Relaxed structures: amorphous Al73La19Si8 oxynitride with 50% N

A learned potential made each cell by melting and quenching, and DFT then relaxed it at 0 K.

A cell of the glass, with its volume free (Al32La9N27O27Si3), relaxed in r2SCAN+rVV10:
98
Lattice="10.6933 0 0 0 10.6933 0 0 0 10.6933" pbc="T T T"
La 9.838 7.692 0.071
O 7.193 1.041 0.179
O 1.258 0.947 0.762
Si 5.982 1.946 0.87
O 6.542 3.524 0.883
O 9.456 3.634 0.935
O 2.798 3.453 1.062
La 4.524 5.227 1.245
Al 6.857 7.379 1.157
Al 2.911 8.258 1.298
N 0.97 8.787 1.357
N 7.423 9.085 1.508
N 8.118 6.158 1.605
Al 7.984 4.278 1.655
La 0.746 4.455 1.734
O 3.708 9.69 1.976
Al 0.591 10.52 1.981
N 9.63 0.465 2.275
O 2.606 6.738 2.295
O 5.51 7.3 2.303
La 3.252 1.516 2.377
N 5.631 1.483 2.482
Al 1.026 7.517 2.74
Al 8.339 10.039 2.812
Al 8.701 6.871 3.244
O 8.04 3.396 3.33
N 10.446 6.343 3.252
N 5.077 4.712 3.373
O 1.389 0.476 3.451
La 5.292 9.585 3.547
Al 6.781 2.057 3.784
Al 5.717 6.306 3.775
O 1.803 8.402 4.026
O 8.714 8.604 3.958
O 7.56 0.444 4.067
O 0.552 3.653 4.062
O 7.444 6.08 4.265
La 10.023 1.553 4.501
O 3.365 2.84 4.52
Al 1.767 10.007 4.747
Al 7.725 4.386 4.839
Al 0.099 5.365 4.763
Al 2.84 7.206 4.828
Al 4.756 3.953 4.96
N 4.764 7.214 5.024
Al 1.98 3.708 5.197
N 1.913 5.584 5.244
N 3.495 10.451 5.228
N 6.403 3.08 5.398
O 0.114 10.139 5.438
Al 9.393 9.071 5.609
N 9.299 4.833 5.827
O 10.152 7.517 6.226
O 1.287 2.483 6.324
Si 5.59 7.281 6.569
N 2.527 7.988 6.551
La 3.769 1.681 6.672
N 3.933 4.345 6.674
O 5.508 8.98 6.695
Al 3.718 9.352 6.687
Al 8.853 6.436 6.784
Al 2.829 5.929 6.918
N 7.123 6.796 7.017
N 8.446 9.751 6.989
O 8.52 2.49 7.327
Al 6.783 2.661 7.279
Al 0.912 7.666 7.346
Al 9.289 3.991 7.52
Al 6.749 10.035 7.548
N 5.949 1.063 7.669
N 4.636 6.636 7.897
Al 0.897 2.184 8.022
N 1.461 6.073 8.112
Si 4.741 4.827 8.154
O 3.64 10.372 8.18
N 6.322 4.212 8.302
Al 9.682 10.023 8.291
N 9.073 5.668 8.53
N 0.101 0.712 8.646
O 10.677 3.577 8.61
O 0.203 8.668 8.626
Al 7.173 5.819 8.67
O 2.464 2.121 8.827
Al 0.136 5.283 9.093
Al 5.075 0.433 9.172
Al 5.031 7.836 9.419
N 5.997 9.499 9.365
N 3.71 4.702 9.546
Al 2.454 6.215 9.709
La 1.873 10.259 9.695
O 8.893 9.85 9.907
Al 3.347 2.967 10.087
O 6.41 6.804 10.142
N 3.447 7.675 10.35
N 4.606 1.646 10.532
La 9.575 1.564 10.639
Al 7.273 9.967 10.616
N 0.793 5.958 10.66

A cell of the glass, with its volume free (Al34La8N28O29Si4), relaxed in r2SCAN+rVV10:
103
Lattice="10.864 0 0 0 10.864 0 0 0 10.864" pbc="T T T"
O 2.996 2.268 0.06
Al 8.4 9.468 0.124
O 6.644 4.756 0.169
Al 4.284 8.141 0.183
Si 1.555 1.593 0.299
O 7.036 10.631 0.31
N 8.505 2.412 0.429
N 3.96 9.939 0.392
Al 8.335 4.168 0.589
Al 3.552 5.362 0.65
N 0.539 8.166 0.574
Al 0.513 10.077 0.572
Al 9.919 6.899 0.732
O 0.411 2.74 0.779
Al 4.47 2.371 1.018
N 9.667 10.523 1.045
Al 9.809 1.515 1.188
Al 5.54 10.488 1.17
O 3.721 6.99 1.386
N 8.528 8.05 1.453
Al 6.68 7.68 1.605
N 4.491 4.056 1.738
O 2.118 5.088 1.667
N 1.55 0.569 1.772
Al 0.64 4.163 1.892
Al 6.169 4.826 1.944
Al 3.175 10.661 1.893
O 10.413 5.597 1.953
N 4.644 0.971 2.237
O 5.832 9.101 2.268
O 7.843 4.237 2.361
Al 9.326 9.397 2.502
N 6.379 6.394 2.823
La 1.709 7.352 2.812
O 10.088 1.783 2.909
Al 3.12 4.212 3.064
Al 0.936 1.555 3.289
N 1.442 3.338 3.408
O 3.225 9.634 3.402
O 10.65 8.748 3.541
Al 4.984 9.158 3.829
Si 4.911 1.181 3.954
La 8.194 2.521 3.968
La 8.646 6.094 4.028
N 8.664 10.363 3.955
O 5.723 2.591 4.193
Al 5.453 6.282 4.398
N 5.87 10.705 4.378
O 0.912 0.246 4.504
N 4.013 5.002 4.462
N 1.203 6.065 4.745
Al 10.343 10.087 4.743
Al 0.561 4.276 4.85
N 3.526 1.183 4.93
Al 2.534 10.52 4.905
N 9.599 4.091 5.021
N 4.925 7.87 5.046
Si 7.378 10.41 4.986
Al 5.364 3.944 5.304
N 6.703 5.179 5.365
Al 2.686 5.343 5.739
O 2.584 9.285 6.129
O 1.675 3.902 6.249
O 10.339 9.551 6.348
O 8.505 7.04 6.447
Al 3.781 8.013 6.437
O 7.533 2.595 6.467
Al 3.819 1.826 6.625
N 7.59 10.486 6.596
Al 9.222 3.241 6.699
O 4.472 3.469 6.721
La 0.371 7.565 6.707
N 10.393 1.937 7.008
Al 7.554 5.607 6.966
N 3.006 6.404 7.212
Al 6.895 1.147 7.317
Al 1.044 2.747 7.543
O 5.136 1.107 7.601
O 2.45 1.634 7.697
O 9.039 4.699 7.822
La 7.088 8.527 7.809
O 4.706 8.409 7.912
La 10.056 0.049 8.247
N 6.32 5.919 8.341
O 1.107 9.113 8.534
Al 4.282 6.727 8.645
Al 1.972 5.313 8.687
O 7.716 1.18 8.839
La 3.03 10.4 8.843
La 5.23 3.638 8.92
N 0.673 3.962 8.892
N 0.449 6.471 8.902
Si 10.237 5.102 9.043
O 8.694 9.067 9.346
N 3.589 5.191 9.675
O 3.088 7.792 9.748
Al 1.259 7.866 9.762
Al 7.045 6.176 10.019
N 1.002 0.432 10.083
N 9.082 5.603 10.379
Al 7.289 1.41 10.477
O 5.656 2.039 10.645
N 6.079 7.609 10.697

A cell of the glass, with its volume free (Al31La8N27O26Si4), relaxed in r2SCAN+rVV10:
96
Lattice="10.6163 0 0 0 10.6163 0 0 0 10.6163" pbc="T T T"
Al 3.399 0.035 0.125
N 1.195 1.788 0.146
O 2.834 7.296 0.09
O 3.039 4.36 0.62
N 10.587 4.599 0.645
Al 6.582 7.314 0.627
O 1.786 9.79 0.648
Al 6.387 10.484 0.647
Si 9.114 9.097 0.675
O 9.867 7.582 0.79
N 7.422 8.916 0.906
N 4.714 9.699 0.997
Al 4.385 3.3 1.131
N 7.555 5.722 1.086
Al 9.37 5.91 1.244
N 3.665 1.609 1.273
Al 3.906 8.043 1.261
O 8.587 2.686 1.5
Al 1.624 4.833 1.519
Si 1.989 1.838 1.633
O 9.726 10.123 1.826
N 5.306 6.936 1.952
Al 10.034 3.644 2.324
Al 0.812 9.821 2.253
O 7.062 0.366 2.372
Al 6.313 5.415 2.435
N 1.485 3.273 2.556
N 5.217 3.858 2.682
O 2.156 5.989 2.689
Al 8.211 1.637 2.928
Al 7.201 9.193 2.852
N 1.668 0.681 2.993
O 3.323 8.396 3.031
N 9.767 5.44 3.07
La 4.221 0.177 3.329
O 8.277 8.024 3.436
Al 4.873 7.607 3.606
N 0.565 8.522 3.584
Al 9.796 7.316 3.681
Al 1.959 7.418 3.655
N 9.699 2.375 3.767
Al 0.935 2.128 3.893
Si 6.041 3.465 4.107
N 5.805 9.1 4.07
N 7.055 4.923 4.188
O 6.979 2.071 4.271
La 3.07 4.485 4.336
Al 8.873 4.981 4.63
N 4.659 6.387 4.91
O 2.032 6.711 5.273
N 4.953 2.975 5.364
O 9.538 6.627 5.37
Al 6.34 6.022 5.519
N 1.205 2.669 5.633
Al 9.886 2.517 5.664
La 0.726 10.086 5.792
Al 6.034 8.887 5.884
Al 6.156 1.602 5.967
N 9.123 4.068 6.222
O 9.494 0.937 6.262
O 2.995 10.474 6.27
Al 3.424 6.85 6.43
N 7.26 7.553 6.49
Si 8.962 7.445 6.723
N 5.912 10.554 6.657
O 9.62 8.916 6.78
Al 4.85 3.99 6.901
O 3.381 4.978 6.85
La 0.662 5.249 6.948
N 4.69 8.089 7.148
N 6.246 5.149 7.151
O 6.999 2.358 7.309
Al 4.254 9.912 7.445
Al 7.776 4.006 7.469
La 2.392 1.853 7.778
O 2.155 6.982 7.89
Al 6.086 6.974 7.882
La 8.275 0.092 7.983
O 9.596 6.623 7.977
O 4.545 2.877 8.232
O 0.938 0.063 8.306
O 1.294 3.869 8.673
O 3.688 0.014 8.988
Al 6.086 2.587 9.11
N 7.725 3.784 9.281
La 3.612 5.596 9.41
La 0.917 8.211 9.426
O 9.705 1.998 9.452
N 5.997 6.634 9.635
N 9.6 9.752 9.83
Al 0.177 0.548 9.863
Al 0.355 3.27 10.022
N 6.855 1.17 10.052
Al 6.813 5.029 10.171
Al 8.24 2.391 10.391
O 5.459 3.825 10.451

A cell of the glass, with its volume free (Al32La9N27O27Si3), relaxed in r2SCAN+rVV10:
98
Lattice="10.7455 0 0 0 10.7455 0 0 0 10.7455" pbc="T T T"
N 7.969 0.471 0.27
Al 9.429 7.863 0.38
O 0.311 1.053 0.59
N 5.975 8.692 0.555
O 10.464 9.228 0.802
O 2.475 7.193 0.969
Al 9.514 10.696 1.05
N 10.045 3.73 1.218
Al 6.872 10.108 1.329
La 7.455 2.714 1.543
N 3.235 4.23 1.555
O 8.885 6.598 1.585
Al 0.072 2.242 1.986
N 6.475 5.126 1.97
Al 2.457 5.857 2.113
O 8.382 9.354 2.116
O 2.829 9.972 2.062
Al 10.018 5.247 2.226
La 3.574 1.328 2.318
La 4.618 8.439 2.355
O 9.572 1.019 2.499
N 5.732 0.142 2.615
Al 4.821 4.712 2.554
La 1.098 8.801 2.629
N 0.806 6.053 3.002
Al 7.583 6.18 2.969
N 1.342 2.318 3.222
N 3.809 6.017 3.392
O 4.873 3.243 3.593
Si 8.242 8.891 3.722
N 6.941 7.737 3.768
N 9.058 5.278 3.899
O 8.132 2.473 4.095
Al 8.933 0.904 4.156
Al 6.091 0.124 4.446
La 2.426 4.061 4.388
Al 10.361 6.516 4.375
N 9.737 8.239 4.422
O 2.875 8.358 4.399
N 7.843 10.281 4.614
Al 1.202 1.403 4.791
N 2.866 0.658 4.899
Al 8.418 3.934 4.99
Al 3.523 6.802 4.989
O 10.383 0.695 5.133
Al 5.592 3.176 5.238
O 6.766 4.53 5.349
Al 3.291 9.719 5.435
Al 6.235 8.065 5.481
N 5.157 9.545 5.602
N 5.677 1.428 5.761
O 5.107 6.657 5.95
O 1.252 2.608 6.137
O 4.016 3.477 6.149
N 2.262 6.068 6.123
Al 3.742 1.684 6.191
Al 9.277 8.19 6.258
O 9.087 3.632 6.604
Al 6.664 5.795 6.642
N 7.535 7.495 6.709
O 2.237 9.146 6.858
Al 5.498 0.026 7.035
N 10.473 7.013 7.068
Al 1.51 7.489 7.082
La 0.526 4.434 7.32
La 9.904 0.977 7.414
O 9.121 9.571 7.39
N 3.792 0.682 7.706
La 3.954 5.707 7.994
N 6.439 4.673 8.077
Al 7.712 8.748 8.207
Al 8.169 3.791 8.334
Al 2.613 10.096 8.306
O 8.039 1.944 8.401
N 6.416 10.054 8.503
O 2.218 7.317 8.709
Al 9.694 6.683 8.796
O 1.159 0.186 8.921
N 9.538 4.871 8.961
O 5.149 7.371 8.988
O 0.189 2.557 9.238
Al 5.846 3.448 9.424
Al 7.085 0.834 9.474
Al 4.049 1.054 9.52
N 8.403 7.76 9.586
Al 5.242 9.002 9.672
O 3.701 9.951 9.739
O 4.328 4.259 9.861
Si 1.147 1.443 9.981
N 5.596 1.76 10.019
N 1.67 4.768 9.976
Al 10.598 4.109 10.244
Al 1.684 6.652 10.225
O 7.364 3.81 10.276
O 10.726 6.924 10.301
N 2.685 2.071 10.381
La 6.742 6.231 10.472
Si 2.93 3.813 10.677

A cell of the glass, with its volume free (Al34La9N29O29Si4), relaxed in r2SCAN+rVV10:
105
Lattice="10.9672 0 0 0 10.9672 0 0 0 10.9672" pbc="T T T"
O 0.847 3.156 0.205
O 8.243 6.541 0.346
O 7.462 0.487 0.567
Al 4.731 4.173 0.619
Al 1.346 4.899 0.629
O 6.511 4.349 0.66
O 9.987 9.936 0.715
Al 9.249 0.58 0.774
O 3.075 4.929 0.935
Si 4.188 0.445 1.015
O 9.062 3.393 0.999
O 2.653 1.128 1.108
Al 5.155 8.076 1.131
N 4.094 9.668 1.069
Al 0.707 10.654 1.163
Al 2.497 8.231 1.369
O 1.317 6.738 1.51
Al 10.648 2.98 1.583
Al 7.651 3.8 1.91
O 9.899 7.258 2.029
O 6.745 8.213 1.982
N 10.645 1.157 2.099
Al 6.752 0.719 2.184
N 0.331 4.611 2.223
Al 8.112 6.927 2.174
N 1.389 9.415 2.283
O 4.695 4.037 2.434
N 3.979 7.208 2.377
N 4.947 0.959 2.464
Si 0.116 6.296 2.553
Al 3.496 5.416 2.682
O 7.837 5.283 2.84
N 7.185 2.395 3.103
Al 5.221 2.579 3.316
N 7.748 10.542 3.253
Si 7.029 8.976 3.514
La 10.204 9.458 3.59
La 3.286 10.267 3.668
Al 0.046 1.422 3.937
N 8.287 7.875 3.926
Al 0.813 4.476 4.078
Al 4.494 7.598 4.165
N 0.115 6.367 4.257
Al 7.856 1.027 4.43
N 2.593 5.115 4.361
N 5.575 9.074 4.392
O 1.25 0.269 4.599
N 10.921 3.075 4.663
La 7.096 4.589 4.929
O 9.56 0.931 4.989
N 4.853 3.066 5.006
O 5.324 6.296 5.039
N 2.901 8.062 5.014
Al 9.394 6.98 5.15
Al 1.735 6.658 5.151
Al 3.713 4.284 5.693
O 10.149 8.483 5.839
N 6.766 0.983 5.881
N 8.677 5.634 6.097
O 3.662 0.495 6.161
Al 5.006 1.71 6.195
Al 10.227 2.325 6.161
Al 1.849 0.271 6.33
La 6.372 9.708 6.731
O 2.603 3.576 6.822
Al 5.36 6.718 6.784
Al 2.76 8.275 6.811
N 0.666 1.506 7.077
O 4.814 5.06 7.141
N 1.331 6.819 7.101
Al 0.248 8.428 7.225
O 8.881 2.537 7.302
N 1.647 9.676 7.304
Al 7.312 1.705 7.478
N 6.87 7.42 7.632
Si 1.62 2.742 7.783
Al 8.174 6.116 7.774
N 4.225 7.847 7.791
N 5.594 2.351 7.903
O 0.415 3.877 8.119
Al 0.403 5.64 8.22
Al 5.711 4.139 8.414
La 10.282 0.102 8.646
O 7.728 0.518 8.698
O 9.739 6.089 8.702
O 10.263 8.792 8.658
N 7.301 4.877 8.923
N 2.524 2.015 9.037
Al 5.779 8.008 9.041
N 5.708 9.779 9.116
Al 4.312 2.295 9.326
La 3.3 6.152 9.402
La 3.278 9.98 9.418
La 9.309 3.66 9.569
N 4.504 4.071 9.806
Al 6.479 0.203 9.968
O 0.952 5.656 10.007
O 9.744 1.485 10.318
O 1.085 0.073 10.424
N 4.887 1.046 10.543
Al 6.864 5.766 10.534
O 2.378 8.087 10.52
Al 1.753 1.725 10.644
N 5.451 7.003 10.554
La 10.356 7.657 10.629

A cell of the glass, with its volume free (Al33La8N27O27Si3), relaxed in r2SCAN+rVV10:
98
Lattice="10.6107 0 0 0 10.6107 0 0 0 10.6107" pbc="T T T"
N 10.425 2.68 0.053
Al 7.284 1.02 0.289
Al 4.704 2.819 0.324
Al 4.725 10.431 0.263
La 2.237 5.294 0.726
O 6.116 7.528 0.676
Al 9.058 9.206 0.701
La 1.778 9.366 0.709
N 5.56 1.293 0.944
O 7.849 2.787 0.852
Al 4.414 7.491 1.303
O 9.576 7.604 1.516
N 7.981 10.395 1.618
Al 2.726 2.267 1.729
N 4.347 9.27 1.768
Al 10.284 2.917 1.875
N 2.3 0.535 2.292
N 4.297 3.178 2.272
Al 7.821 3.729 2.33
O 1.554 7.457 2.307
O 6.671 5.063 2.4
N 1.412 3.229 2.583
N 4.023 6.278 2.618
Al 5.449 1.788 2.742
N 9.531 4.47 2.796
La 6.551 8.971 2.835
Al 5.005 4.724 2.98
Al 10.534 7.197 2.976
N 9.914 1.548 3.115
Al 8.293 0.846 3.192
Al 1.03 1.325 3.335
Al 3.52 10.119 3.261
N 7.099 2.354 3.477
Al 2.741 7.046 3.786
Al 0.531 4.263 3.864
N 4.822 0.587 4.051
O 0.876 6.04 4.226
La 7.934 5.837 4.424
N 9.505 7.767 4.378
N 2.826 8.84 4.499
N 7.617 10.276 4.487
N 5.506 4.147 4.804
O 1.533 0.871 4.944
Si 6.84 2.996 5.126
O 3.391 6.127 5.318
Al 8.869 9.251 5.319
Al 6.105 0.27 5.395
La 3.401 2.404 5.425
O 1.055 3.475 5.353
N 8.306 3.763 5.606
Al 1.339 9.777 5.609
Al 0.06 6.798 5.734
Al 4.971 5.464 5.9
O 6.197 6.71 5.986
O 10.19 10.233 5.995
Al 3.672 8.961 6.152
O 5.398 9.393 6.225
La 10.257 1.975 6.298
N 6.343 1.847 6.351
O 0.9 8.186 6.372
O 9.208 6.197 6.588
O 2.665 10.249 6.819
O 8.073 8.753 6.856
O 1.088 5.789 7.035
Al 2.794 6.125 6.991
Al 6.446 8.145 6.999
Al 8.676 4.638 7.144
O 4.15 4.966 7.464
O 3.379 7.722 7.455
O 3.341 2.175 7.664
Al 6.781 2.348 8.122
O 7.389 4.085 8.19
La 10.047 8.702 8.24
Al 2.625 0.623 8.322
O 9.972 4.132 8.252
N 0.838 1.275 8.462
Si 0.612 5.241 8.546
N 5.781 7.784 8.681
Al 3.681 3.602 8.756
N 1.941 4.348 9.047
Al 3.98 8.285 9.023
N 8.204 1.619 9.21
O 5.405 2.854 9.183
N 3.469 10.015 9.528
Al 1.355 2.668 9.632
N 0.263 6.507 9.622
Al 10.024 1.054 9.679
La 6.228 5.459 9.668
N 8.335 8.062 9.943
Al 8.821 3.392 9.975
Si 6.71 8.407 9.951
O 6.342 9.986 10.107
N 10.353 9.988 10.335
O 4.331 4.606 10.436
O 3.413 7.326 10.438
N 2.934 2.364 10.512
O 8.452 5.108 10.455
Al 9.334 6.605 10.596
